Relaxed structures from a DFT study of the I2 stacking fault on (0001) in a random wurtzite Ga0.5Al0.5N alloy

They can include metastable forms and reference structures, such as a clean host or a free molecule. Learned potentials proposed many of the starting structures, and made any amorphous part.

The alloy (36 Al, 36 Ga and 72 N atoms), relaxed in r2SCAN:
144
Lattice="9.4313 -5.4452 0 0 10.8903 0 -1.5719 -0.9075 15.2956" pbc="T T T"
Ga 4.704 -2.717 0.332
Al 7.886 -2.738 0.307
Al 0.012 0.01 0.309
Al 3.124 0.002 0.311
Ga 6.288 -0.011 0.31
Al 1.571 2.694 0.302
Al 4.696 2.71 0.325
Ga 7.873 2.743 0.32
Ga 0.001 5.446 0.309
Ga 3.132 5.449 0.336
Ga 6.302 5.447 0.334
Al 1.562 8.196 0.326
N 7.869 -2.779 2.203
N 3.142 -0.057 2.208
N -0.045 -0.026 2.214
N 1.579 2.71 2.195
N 4.754 2.74 2.222
N 1.56 8.181 2.24
N 4.671 -2.746 2.291
N 6.306 -0.014 2.251
N 7.867 2.776 2.282
N 0.043 5.476 2.258
N 3.138 5.504 2.29
N 6.284 5.453 2.303
Al 7.864 -4.55 2.876
Al 3.125 -1.828 2.88
Ga 6.294 -1.845 2.881
Ga 1.563 0.885 2.862
Ga 4.711 0.895 2.873
Ga 7.872 0.923 2.894
Ga 0.001 3.628 2.87
Ga 3.147 3.644 2.865
Al 6.292 3.642 2.867
Al 1.573 6.387 2.882
Al 4.715 6.353 2.879
Al 0.008 9.087 2.87
N 7.915 -4.507 4.782
N 3.1 -1.802 4.784
N 6.331 -1.809 4.83
N 4.713 0.845 4.827
N 1.576 0.865 4.812
N 7.859 0.867 4.846
N 3.131 3.629 4.807
N 6.293 3.626 4.753
N -0.032 3.653 4.822
N 1.521 6.388 4.78
N 4.712 6.359 4.758
N 0.038 9.105 4.767
Ga 4.711 -2.712 5.424
Al 7.871 -2.722 5.428
Al 0.007 -0.005 5.408
Al 3.134 -0.017 5.416
Al 6.294 -0.017 5.423
Ga 1.553 2.707 5.438
Ga 4.721 2.706 5.418
Ga 7.879 2.728 5.416
Al 0.007 5.447 5.423
Ga 3.126 5.47 5.429
Ga 6.299 5.459 5.408
Al 1.558 8.176 5.41
N 7.867 -2.685 7.33
N 0.028 -0.027 7.307
N 3.098 0.007 7.312
N 6.291 -0.046 7.315
N 0.055 5.419 7.322
N 1.53 8.14 7.315
N 4.745 -2.743 7.375
N 1.529 2.696 7.388
N 4.716 2.726 7.352
N 7.902 2.748 7.362
N 3.143 5.503 7.383
N 6.254 5.48 7.352
Ga 7.877 -4.534 7.969
Ga 3.129 -1.83 7.967
Al 6.295 -1.826 7.951
Al 1.555 0.893 7.952
Ga 4.711 0.887 7.96
Ga 7.876 0.895 7.955
Al -0.007 3.637 7.958
Ga 3.128 3.643 7.979
Ga 6.299 3.645 7.98
Al 1.563 6.361 7.968
Al 4.715 6.362 7.989
Al 0.019 9.085 7.961
N 6.248 -1.843 9.844
N 1.524 0.882 9.845
N 7.868 -4.585 9.921
N 3.138 -1.868 9.92
N 4.713 0.907 9.901
N 7.896 0.893 9.901
N -0.015 3.674 9.855
N 3.138 3.68 9.919
N 6.303 3.676 9.917
N 1.567 6.361 9.881
N 4.723 6.35 9.898
N 0.048 9.101 9.863
Al 4.715 -2.734 10.494
Ga 7.851 -2.729 10.512
Al 0.003 -0.013 10.522
Ga 3.119 -0.01 10.516
Ga 6.298 -0.019 10.528
Ga 1.556 2.717 10.503
Ga 4.722 2.741 10.53
Ga 7.886 2.734 10.528
Al 0.015 5.448 10.498
Al 3.14 5.475 10.495
Al 6.287 5.458 10.521
Al 1.561 8.161 10.497
N 4.747 -2.691 12.392
N 0.001 -0.004 12.436
N 1.565 2.673 12.449
N 6.334 5.426 12.418
N -0.041 5.452 12.392
N 3.138 5.459 12.391
N 1.519 8.197 12.392
N 7.816 -2.759 12.461
N 3.105 0.036 12.456
N 6.329 -0.026 12.482
N 7.872 2.724 12.486
N 4.77 2.752 12.467
Ga 3.132 -1.815 13.041
Ga 1.549 6.365 13.045
Ga 4.735 6.36 13.045
Al 7.868 -4.554 13.054
Al 6.289 -1.826 13.056
Al 1.551 0.896 13.076
Ga 4.724 0.912 13.074
Al 7.867 0.915 13.054
Ga -0.017 3.622 13.057
Ga 3.144 3.631 13.064
Al 6.317 3.645 13.056
Al -0.007 9.087 13.066
N 4.746 -4.511 14.999
N 7.87 -4.548 14.972
N 6.287 -1.867 14.954
N 3.095 -1.794 14.992
N 1.567 0.897 14.991
N 4.685 0.933 15.019
N 0.002 3.574 15.003
N 3.143 3.594 15.016
N 6.335 3.668 14.952
N -1.53 6.376 14.954
N 1.523 6.377 14.995
N -0.002 9.086 14.983

The alloy (36 Al, 36 Ga and 72 N atoms), relaxed in r2SCAN:
144
Lattice="9.4313 -5.4452 0 0 10.8903 0 0 1.8151 15.295" pbc="T T T"
Ga 7.878 -2.716 0.322
Al 3.136 0.022 0.33
Ga 6.279 0.003 0.332
Al 1.578 2.727 0.319
Al 4.69 2.722 0.324
Ga 7.863 2.727 0.298
Al 0.008 5.437 0.315
Al 3.144 5.425 0.323
Al 6.286 5.433 0.322
Ga 1.579 8.169 0.303
Ga 4.71 8.164 0.329
Ga 0.011 10.907 0.308
N 9.43 -0.053 2.209
N 3.132 0.009 2.242
N 1.523 2.693 2.222
N 4.709 2.663 2.219
N 7.878 2.715 2.241
N 3.15 5.436 2.212
N 6.335 5.463 2.219
N 7.857 -2.714 2.293
N 6.242 -0.025 2.29
N 1.617 8.197 2.254
N 4.712 8.222 2.285
N 0.007 10.941 2.271
Al 6.288 -1.816 2.875
Al 1.579 0.915 2.87
Al 4.695 0.891 2.882
Ga 7.861 0.884 2.881
Al 0.002 3.62 2.877
Ga 3.131 3.607 2.868
Ga 6.282 3.619 2.871
Ga 1.568 6.352 2.872
Ga 4.724 6.364 2.866
Al 7.868 6.367 2.864
Ga 0.014 9.091 2.89
Al 3.147 9.105 2.881
N 6.285 -1.808 4.755
N 1.61 0.936 4.767
N 4.672 0.919 4.786
N 7.901 0.917 4.829
N 3.146 3.588 4.817
N 6.285 3.568 4.826
N 0.054 3.662 4.783
N 1.539 6.377 4.823
N 4.706 6.352 4.808
N 7.867 6.351 4.75
N 0 9.036 4.844
N 3.095 9.11 4.779
Ga 7.871 -2.708 5.409
Al 3.13 0.007 5.411
Ga 6.283 0.01 5.423
Al 1.577 2.717 5.41
Al 4.705 2.705 5.415
Al 7.866 2.708 5.423
Al 0.01 5.448 5.428
Ga 3.125 5.431 5.436
Ga 6.295 5.429 5.417
Al 1.579 8.17 5.423
Ga 4.7 8.192 5.429
Ga 0.02 10.895 5.416
N 3.102 -0.028 7.317
N 1.599 2.695 7.31
N 4.67 2.729 7.312
N 7.863 2.677 7.316
N 0.007 5.483 7.33
N 1.627 8.142 7.321
N 7.826 -2.688 7.353
N 6.317 -0.021 7.374
N 3.101 5.419 7.386
N 6.289 5.449 7.351
N 4.716 8.226 7.383
N 0.042 10.916 7.363
Al 6.287 -1.805 7.99
Al 1.591 0.916 7.962
Ga 4.702 0.892 7.968
Al 7.866 0.897 7.952
Ga 0.017 3.635 7.969
Al 3.127 3.617 7.951
Ga 6.281 3.61 7.959
Al 1.566 6.36 7.957
Ga 4.699 6.364 7.977
Ga 7.871 6.367 7.982
Ga 0.017 9.063 7.956
Al 3.135 9.082 7.968
N 7.819 0.879 9.844
N 3.096 3.608 9.844
N 6.296 -1.817 9.898
N 1.62 0.931 9.865
N 4.712 0.854 9.922
N 0.008 3.586 9.922
N 6.281 3.63 9.899
N 1.558 6.397 9.854
N 4.708 6.4 9.917
N 7.874 6.398 9.919
N 0.037 9.061 9.902
N 3.14 9.081 9.879
Al 7.86 -2.709 10.521
Al 3.136 -0.011 10.496
Al 6.288 -0.013 10.501
Ga 9.423 -0.001 10.513
Al 1.576 2.711 10.516
Ga 4.688 2.712 10.516
Ga 7.866 2.705 10.522
Ga 3.126 5.442 10.51
Ga 6.29 5.463 10.53
Al 1.587 8.17 10.498
Al 4.714 8.194 10.49
Ga 0.025 10.901 10.531
N 7.911 -2.742 12.417
N 3.097 0.018 12.391
N 6.322 0.028 12.403
N 1.574 2.72 12.425
N 1.531 8.176 12.392
N 4.718 8.173 12.382
N 9.389 -0.024 12.463
N 7.892 2.7 12.471
N 4.668 2.755 12.456
N 3.133 5.401 12.46
N 6.336 5.473 12.467
N 0.01 10.889 12.495
Ga 6.309 -1.817 13.047
Al 1.573 0.921 13.046
Ga 4.702 0.906 13.047
Al 0.013 3.622 13.036
Ga 3.131 9.075 13.04
Al 7.859 0.908 13.06
Al 3.116 3.62 13.08
Ga 6.287 3.631 13.07
Ga 1.553 6.352 13.078
Ga 4.717 6.354 13.078
Al 7.884 6.367 13.056
Al 0.003 9.075 13.05
N 1.617 0.934 14.947
N 0.049 3.663 14.937
N 4.669 0.925 14.998
N 7.886 0.935 14.959
N 3.133 3.637 14.993
N 6.237 3.656 15.013
N 4.713 6.348 15.047
N 1.577 6.351 15.041
N 7.834 6.386 14.953
N 0.006 9.028 14.951
N 3.149 9.015 14.989
N 6.294 9.035 15.002

The alloy (36 Al, 36 Ga and 72 N atoms), relaxed in r2SCAN:
144
Lattice="9.4313 -5.4452 0 0 10.8903 0 1.5719 -0.9075 15.2949" pbc="T T T"
Ga 9.445 -5.438 0.316
Al 4.713 -2.705 0.344
Ga 7.856 -2.712 0.312
Al 3.15 0.008 0.319
Al 6.276 -0.005 0.327
Ga 9.417 0.006 0.298
Al 1.586 2.702 0.312
Al 4.709 2.694 0.314
Al 7.857 2.72 0.317
Ga 3.152 5.442 0.328
Ga 6.286 5.441 0.322
Ga 1.573 8.189 0.314
N 6.288 -0.061 2.221
N 3.094 -0.027 2.222
N 9.442 -0.005 2.241
N 1.573 2.664 2.207
N 4.717 2.71 2.205
N 7.905 2.746 2.215
N 9.426 -5.435 2.288
N 4.706 -2.715 2.253
N 7.816 -2.744 2.275
N 3.188 5.473 2.274
N 6.284 5.501 2.28
N 1.574 8.221 2.277
Al 7.86 -4.535 2.869
Al 3.15 -1.807 2.871
Al 6.271 -1.832 2.883
Ga 9.434 -1.838 2.876
Al 1.573 0.895 2.877
Ga 4.705 0.882 2.865
Ga 7.853 0.902 2.874
Ga 3.139 3.624 2.877
Ga 6.292 3.642 2.861
Al 9.436 3.648 2.866
Ga 1.581 6.37 2.892
Al 4.721 6.381 2.888
N 7.857 -4.53 4.75
N 3.182 -1.787 4.769
N 6.247 -1.804 4.786
N 9.474 -1.806 4.826
N 7.858 0.848 4.827
N 1.626 0.937 4.783
N 4.719 0.864 4.815
N 6.276 3.629 4.805
N 9.438 3.629 4.751
N 3.111 3.651 4.826
N 1.571 6.313 4.845
N 4.669 6.385 4.784
Ga 9.442 -5.43 5.409
Al 4.703 -2.716 5.41
Ga 7.857 -2.713 5.423
Al 3.15 -0.006 5.409
Al 6.279 -0.018 5.414
Al 9.438 -0.015 5.423
Al 1.581 2.724 5.429
Ga 4.698 2.707 5.438
Ga 7.866 2.708 5.417
Al 3.15 5.446 5.423
Ga 6.273 5.469 5.429
Ga 1.592 8.173 5.417
N 3.171 -0.027 7.31
N 6.242 0.006 7.31
N 9.435 -0.046 7.315
N 1.578 2.76 7.331
N 3.199 5.419 7.321
N 4.675 8.14 7.316
N 9.397 -5.41 7.352
N 7.89 -2.744 7.374
N 4.673 2.696 7.388
N 7.861 2.726 7.351
N 6.288 5.503 7.384
N 1.614 8.194 7.364
Al 7.859 -4.528 7.99
Al 3.163 -1.806 7.961
Ga 6.274 -1.829 7.966
Al 9.438 -1.825 7.951
Ga 1.587 0.912 7.97
Al 4.7 0.893 7.952
Ga 7.853 0.887 7.959
Al 3.137 3.638 7.957
Ga 6.272 3.642 7.978
Ga 9.442 3.645 7.982
Ga 1.589 6.34 7.956
Al 4.707 6.361 7.967
N 9.39 -1.843 9.843
N 4.671 0.881 9.845
N 7.867 -4.54 9.898
N 6.284 -1.867 9.918
N 3.194 -1.79 9.864
N 1.577 0.861 9.924
N 7.854 0.905 9.899
N 3.128 3.676 9.856
N 6.282 3.676 9.917
N 9.445 3.676 9.918
N 1.61 6.339 9.902
N 4.712 6.361 9.88
Al 9.429 -5.434 10.526
Al 7.858 -2.734 10.496
Al 3.147 -0.01 10.515
Ga 6.265 -0.013 10.524
Ga 9.44 -0.017 10.523
Ga 1.561 2.721 10.511
Ga 4.698 2.716 10.501
Ga 7.865 2.735 10.532
Al 3.16 5.451 10.502
Al 6.284 5.471 10.489
Ga 1.598 8.181 10.526
Al 4.711 8.16 10.497
N 9.474 -5.469 12.428
N 4.675 -2.693 12.393
N 7.888 -2.693 12.392
N 3.144 0.003 12.425
N 4.702 2.672 12.446
N 6.283 5.449 12.38
N 3.106 5.46 12.402
N 6.251 0.031 12.468
N 9.471 -0.021 12.471
N 1.522 2.696 12.462
N 7.913 2.74 12.469
N 1.587 8.174 12.485
Ga 7.869 -4.534 13.043
Al 3.146 -1.796 13.043
Al 1.579 0.898 13.039
Al 1.575 6.365 13.05
Ga 4.707 6.364 13.046
Ga 6.281 -1.818 13.069
Al 9.423 -1.816 13.053
Al 4.692 0.896 13.075
Ga 7.872 0.904 13.095
Ga 3.125 3.625 13.059
Ga 6.287 3.623 13.054
Al 9.459 3.636 13.062
N 3.195 -1.778 14.94
N 9.377 -1.79 14.947
N 1.605 0.934 14.945
N 1.544 6.383 14.949
N 6.284 -1.814 15.039
N 4.719 0.898 14.985
N 3.143 3.588 15.009
N 6.289 3.571 15.002
N 9.439 3.595 14.963
N 4.755 6.375 14.998
N 7.813 6.374 14.993
N 7.86 0.897 15.059

The alloy (36 Al, 36 Ga and 72 N atoms), relaxed in r2SCAN:
144
Lattice="9.4313 -5.4452 0 0 10.8903 0 0 -1.8151 15.294" pbc="T T T"
Ga 7.884 -4.549 0.313
Al 3.141 -1.803 0.31
Ga 6.276 -1.809 0.319
Al 1.58 0.914 0.286
Al 4.692 0.92 0.295
Ga 7.855 0.905 0.31
Al 0 3.616 0.279
Al 3.139 3.619 0.306
Al 6.29 3.632 0.309
Ga 1.578 6.349 0.33
Ga 4.709 6.344 0.341
Ga 0.018 9.085 0.311
N 3.142 -1.872 2.21
N 9.413 -1.813 2.171
N 1.531 0.884 2.19
N 4.703 0.912 2.191
N 3.139 3.686 2.206
N 6.34 3.661 2.211
N 7.87 -4.594 2.271
N 6.238 -1.852 2.268
N 7.859 0.953 2.262
N 4.719 6.344 2.304
N 1.609 6.38 2.283
N 0.019 9.076 2.283
Ga 3.131 -0.021 2.848
Ga 1.566 2.725 2.847
Ga 4.726 2.746 2.838
Al 4.69 -2.741 2.882
Ga 7.857 -2.741 2.872
Al 0.011 -0.009 2.876
Ga 6.278 -0.005 2.876
Al 7.873 2.746 2.851
Ga 0.006 5.446 2.876
Al 6.29 5.441 2.854
Al 3.145 5.456 2.882
Al 1.581 8.174 2.872
N 7.869 2.727 4.741
N 6.286 5.453 4.739
N 4.667 -2.708 4.789
N 7.903 -2.709 4.827
N 6.285 -0.061 4.833
N 0.061 0.035 4.784
N 3.148 -0.043 4.807
N 9.429 -0.048 4.838
N 1.537 2.749 4.808
N 4.707 2.728 4.788
N 3.09 5.473 4.782
N 1.612 8.199 4.772
Ga 6.283 -3.619 5.419
Al 1.581 -0.911 5.418
Al 4.704 -0.923 5.423
Al 7.864 -0.923 5.432
Al 0.011 1.821 5.43
Ga 3.126 1.804 5.423
Ga 6.295 1.804 5.41
Al 1.575 4.536 5.429
Ga 4.701 4.564 5.426
Ga 7.874 4.557 5.406
Ga 0.02 7.262 5.41
Al 3.128 7.263 5.421
N 7.863 -0.953 7.321
N 1.6 -0.934 7.314
N 4.668 -0.901 7.316
N 6.289 1.82 7.346
N 0.008 1.854 7.331
N 1.626 4.511 7.325
N 7.826 4.573 7.35
N 3.102 7.231 7.321
N 6.318 -3.651 7.371
N 3.101 1.789 7.379
N 4.717 4.596 7.38
N 0.041 7.284 7.359
Ga 4.703 -2.737 7.968
Al 7.866 -2.734 7.953
Ga 0.016 0.005 7.97
Al 3.127 -0.011 7.952
Ga 6.281 -0.018 7.958
Al 1.567 2.729 7.957
Ga 4.699 2.735 7.972
Ga 7.87 2.737 7.977
Ga 0.016 5.433 7.958
Al 3.136 5.451 7.968
Al 6.287 5.455 7.989
Al 1.589 8.176 7.962
N 7.819 -2.752 9.845
N 3.096 -0.022 9.846
N 4.713 -2.775 9.92
N 0.007 -0.047 9.923
N 6.282 -0.001 9.898
N 1.557 2.767 9.855
N 4.708 2.77 9.913
N 7.874 2.767 9.915
N 0.037 5.431 9.904
N 6.296 5.443 9.898
N 3.141 5.452 9.879
N 1.62 8.193 9.864
Al 6.287 -3.642 10.498
Ga 9.423 -3.634 10.512
Al 1.576 -0.919 10.518
Ga 4.69 -0.918 10.518
Ga 7.866 -0.926 10.525
Ga 3.127 1.812 10.505
Ga 6.29 1.832 10.527
Al 1.589 4.541 10.499
Al 7.859 4.548 10.522
Al 4.713 4.564 10.49
Ga 0.026 7.273 10.529
Al 3.136 7.252 10.495
N 6.32 -3.601 12.397
N 1.575 -0.91 12.43
N 1.535 4.549 12.394
N 4.712 4.544 12.382
N 7.908 4.511 12.42
N 3.099 7.289 12.388
N 9.388 -3.662 12.462
N 4.673 -0.873 12.46
N 7.896 -0.932 12.477
N 3.133 1.77 12.452
N 6.335 1.839 12.462
N 0.014 7.262 12.49
Al 0.01 -0.015 13.045
Al 0.006 5.45 13.049
Ga 6.306 5.444 13.04
Ga 3.131 5.457 13.044
Ga 4.706 -2.722 13.053
Al 7.859 -2.729 13.059
Al 3.119 -0.006 13.076
Ga 6.292 0.002 13.08
Ga 1.554 2.722 13.066
Ga 4.715 2.723 13.069
Al 7.883 2.727 13.058
Al 1.574 8.181 13.055
N 0.043 0.01 14.949
N 7.832 2.697 14.949
N 0.008 5.444 14.94
N 1.616 -2.692 14.959
N 4.678 -2.695 15.006
N 7.885 -2.747 14.953
N 3.135 0.007 14.983
N 6.243 0.018 15.026
N 1.575 2.686 15.015
N 4.709 2.682 15.02
N 6.29 5.437 14.981
N 3.148 5.489 14.988

The alloy (36 Al, 36 Ga and 72 N atoms), relaxed in r2SCAN:
144
Lattice="9.4313 -5.4452 0 0 10.8903 0 1.5719 0.9075 15.2945" pbc="T T T"
Ga 6.285 -1.804 0.334
Al 9.442 -1.841 0.301
Al 1.591 0.914 0.303
Al 4.698 0.911 0.31
Ga 7.849 0.894 0.311
Al 3.138 3.609 0.306
Al 6.279 3.631 0.298
Ga 9.44 3.643 0.292
Ga 1.568 6.348 0.305
Ga 4.705 6.356 0.323
Ga 7.886 6.352 0.304
Al 3.143 9.1 0.313
N 9.433 -1.877 2.212
N 1.586 0.907 2.224
N 4.714 0.853 2.212
N 3.104 3.604 2.206
N 6.286 3.638 2.193
N 9.434 3.678 2.249
N 1.559 6.357 2.24
N 3.181 9.108 2.219
N 6.29 -1.818 2.297
N 7.814 0.867 2.262
N 4.711 6.411 2.27
N 7.91 6.38 2.26
Al 9.454 5.467 2.849
Al 7.861 -2.719 2.851
Al 3.146 0.007 2.85
Al 6.262 -0.015 2.881
Ga 9.423 -0.034 2.872
Al 1.57 2.707 2.856
Ga 4.71 2.702 2.85
Ga 7.859 2.714 2.87
Ga 3.141 5.437 2.877
Ga 6.299 5.462 2.86
Ga 1.587 8.184 2.876
Al 4.709 8.196 2.879
N 7.856 -2.712 4.737
N 9.446 5.447 4.739
N 3.179 0.03 4.755
N 6.238 0.016 4.788
N 9.471 0.005 4.827
N 4.721 2.679 4.809
N 7.861 2.659 4.829
N 1.624 2.754 4.769
N 6.28 5.446 4.806
N 3.109 5.466 4.831
N 1.573 8.124 4.837
N 4.658 8.204 4.78
Ga 9.442 -3.613 5.403
Al 4.696 -0.899 5.417
Ga 7.851 -0.896 5.422
Al 3.149 1.811 5.407
Al 6.278 1.8 5.422
Al 9.44 1.797 5.427
Al 1.58 4.537 5.432
Ga 4.699 4.522 5.436
Ga 7.872 4.524 5.412
Al 3.148 7.26 5.433
Ga 6.27 7.289 5.424
Ga 1.594 9.986 5.413
N 9.396 -3.594 7.348
N 4.672 -0.934 7.319
N 3.171 1.788 7.306
N 6.242 1.823 7.316
N 9.437 1.769 7.318
N 7.863 4.543 7.348
N 1.579 4.574 7.333
N 3.198 7.235 7.328
N 7.889 -0.928 7.373
N 4.674 4.511 7.387
N 6.288 7.321 7.38
N 1.614 10.008 7.36
Al 7.858 -2.713 7.989
Al 3.161 0.01 7.962
Ga 6.274 -0.014 7.967
Al 9.438 -0.012 7.952
Ga 1.587 2.726 7.969
Al 4.699 2.71 7.952
Ga 7.855 2.704 7.958
Al 3.138 5.451 7.958
Ga 6.273 5.459 7.973
Ga 9.443 5.461 7.979
Ga 1.589 8.156 7.96
Al 4.707 8.176 7.969
N 9.392 -0.029 9.844
N 4.668 2.698 9.844
N 7.868 -2.725 9.898
N 6.284 -0.053 9.919
N 3.191 0.025 9.863
N 1.58 2.675 9.921
N 7.854 2.721 9.898
N 3.128 5.49 9.856
N 6.281 5.494 9.914
N 9.446 5.49 9.917
N 1.608 8.154 9.907
N 4.712 8.176 9.88
Al 9.432 -3.619 10.523
Al 4.708 -0.914 10.495
Al 7.86 -0.919 10.497
Al 3.148 1.803 10.518
Ga 6.262 1.804 10.517
Ga 9.437 1.795 10.525
Ga 1.564 4.533 10.511
Ga 4.699 4.533 10.504
Ga 7.862 4.554 10.527
Al 3.16 7.264 10.501
Al 6.284 7.287 10.491
Ga 1.598 9.996 10.531
N 9.482 -3.654 12.422
N 4.671 -0.875 12.388
N 7.894 -0.877 12.395
N 3.149 1.813 12.429
N 3.105 7.271 12.397
N 6.282 7.27 12.384
N 6.246 1.848 12.458
N 9.465 1.786 12.477
N 1.531 4.503 12.459
N 4.704 4.49 12.451
N 7.904 4.561 12.464
N 1.584 9.987 12.493
Ga 7.879 -2.719 13.038
Al 1.588 2.707 13.047
Al 1.572 8.172 13.046
Ga 4.7 8.185 13.043
Al 3.146 0.017 13.057
Ga 6.282 0 13.054
Al 9.435 -0.012 13.062
Al 4.694 2.713 13.078
Ga 7.862 2.722 13.081
Ga 3.125 5.44 13.066
Ga 6.283 5.447 13.068
Al 9.451 5.452 13.057
N 9.392 5.428 14.949
N 1.565 8.167 14.936
N 7.863 -2.721 14.978
N 3.188 0.035 14.961
N 6.259 0.024 15.005
N 9.471 -0.036 14.957
N 1.628 2.728 14.951
N 4.716 2.721 14.983
N 7.814 2.737 15.027
N 3.148 5.401 15.014
N 6.271 5.411 15.021
N 4.71 8.223 14.988

The alloy (36 Al, 36 Ga and 72 N atoms), relaxed in r2SCAN:
144
Lattice="9.4313 -5.4452 0 0 10.8903 0 -1.5719 0.9075 15.2942" pbc="T T T"
Ga 7.886 -4.54 0.323
Al 3.14 -1.797 0.322
Ga 6.29 -1.81 0.325
Al 1.587 0.906 0.291
Al 4.688 0.913 0.308
Ga 7.852 0.904 0.294
Al 0.001 3.612 0.294
Al 3.139 3.611 0.296
Al 6.281 3.634 0.309
Ga 4.716 6.348 0.323
Ga 1.57 6.354 0.319
Ga 0.016 9.088 0.302
N 1.571 0.851 2.196
N 4.663 0.871 2.209
N 7.848 0.913 2.233
N -0.046 3.603 2.197
N 3.135 3.63 2.191
N 6.291 3.683 2.21
N 3.143 9.07 2.236
N 7.878 -4.537 2.291
N 6.29 -1.868 2.28
N 1.566 6.408 2.266
N 4.76 6.379 2.274
N 0.042 9.108 2.263
Ga 1.56 2.697 2.845
Al 7.863 -2.732 2.881
Al 0.013 0.009 2.867
Al 3.124 -0.02 2.858
Ga 6.271 -0.014 2.873
Ga 4.718 2.713 2.855
Ga 7.867 2.742 2.872
Ga -0.006 5.437 2.873
Ga 3.15 5.454 2.862
Al 6.304 5.46 2.858
Al 1.578 8.193 2.877
Al 4.705 8.172 2.854
N 4.706 -2.712 4.739
N 6.3 5.444 4.746
N 7.916 -2.689 4.788
N 0.043 0.031 4.768
N 3.098 0.013 4.77
N 6.325 0.014 4.827
N 1.576 2.677 4.804
N 4.719 2.657 4.817
N 7.859 2.681 4.834
N 3.134 5.442 4.808
N -0.035 5.466 4.828
N 1.522 8.202 4.778
Ga 6.296 -3.612 5.403
Al 1.56 -0.901 5.416
Ga 4.708 -0.895 5.42
Al 7.865 -0.902 5.435
Al 0.008 1.811 5.416
Al 3.135 1.797 5.412
Al 6.295 1.802 5.429
Ga 1.553 4.519 5.435
Ga 4.726 4.52 5.412
Ga 7.884 4.541 5.414
Al 0.005 7.261 5.427
Ga 3.126 7.284 5.429
N 6.251 -3.594 7.348
N 7.864 -0.868 7.335
N 0.028 1.789 7.313
N 3.098 1.822 7.308
N 6.292 1.771 7.319
N 4.717 4.541 7.348
N 0.054 7.236 7.324
N 1.532 9.956 7.318
N 4.744 -0.928 7.372
N 1.528 4.51 7.387
N 7.902 4.563 7.362
N 3.143 7.319 7.382
Al 4.714 -2.712 7.989
Ga 7.874 -2.718 7.968
Al 0.019 0.009 7.962
Ga 3.131 -0.013 7.967
Al 6.292 -0.01 7.953
Al 1.556 2.709 7.952
Ga 4.709 2.704 7.958
Ga 7.876 2.712 7.959
Al -0.007 5.452 7.957
Ga 3.128 5.457 7.974
Ga 6.298 5.46 7.977
Al 1.564 8.175 7.968
N 6.247 -0.028 9.845
N 1.526 2.698 9.846
N 7.867 -2.77 9.921
N 4.725 -2.725 9.898
N 3.141 -0.052 9.918
N 0.049 0.025 9.864
N 4.71 2.721 9.898
N 7.896 2.709 9.906
N -0.015 5.491 9.855
N 3.137 5.493 9.915
N 6.302 5.49 9.915
N 1.568 8.176 9.879
Al 6.289 -3.619 10.522
Al 4.715 -0.919 10.497
Ga 7.852 -0.912 10.511
Al 0.004 1.803 10.518
Ga 3.119 1.803 10.519
Ga 6.293 1.797 10.525
Ga 1.555 4.533 10.504
Ga 4.719 4.554 10.527
Ga 7.885 4.552 10.529
Al 0.017 7.264 10.5
Al 3.14 7.287 10.49
Al 1.566 9.975 10.495
N 6.339 -3.656 12.421
N 1.529 -0.878 12.388
N 4.749 -0.877 12.395
N 0.003 1.812 12.429
N -0.036 7.271 12.397
N 3.139 7.269 12.383
N 7.818 -0.941 12.461
N 3.101 1.847 12.46
N 6.321 1.79 12.477
N 1.559 4.492 12.452
N 7.872 4.542 12.49
N 4.763 4.562 12.464
Ga 4.737 -2.722 13.035
Al 7.873 -2.739 13.049
Al 7.863 2.729 13.044
Ga 1.559 8.183 13.047
Al 0.003 0.013 13.053
Ga 3.136 -0.002 13.058
Al 6.289 -0.009 13.057
Al 1.547 2.713 13.074
Ga 4.716 2.725 13.083
Ga -0.019 5.444 13.069
Ga 3.142 5.446 13.064
Al 6.31 5.452 13.062
N 6.321 -0.029 14.948
N 7.861 2.726 14.931
N 4.726 -2.727 14.973
N 0.048 0.028 14.953
N 3.113 0.021 15.014
N -1.521 2.73 14.956
N 1.566 2.722 14.978
N 4.664 2.74 15.032
N 0.002 5.408 15.021
N 3.131 5.407 15.015
N 6.254 5.426 14.957
N 1.575 8.217 14.994
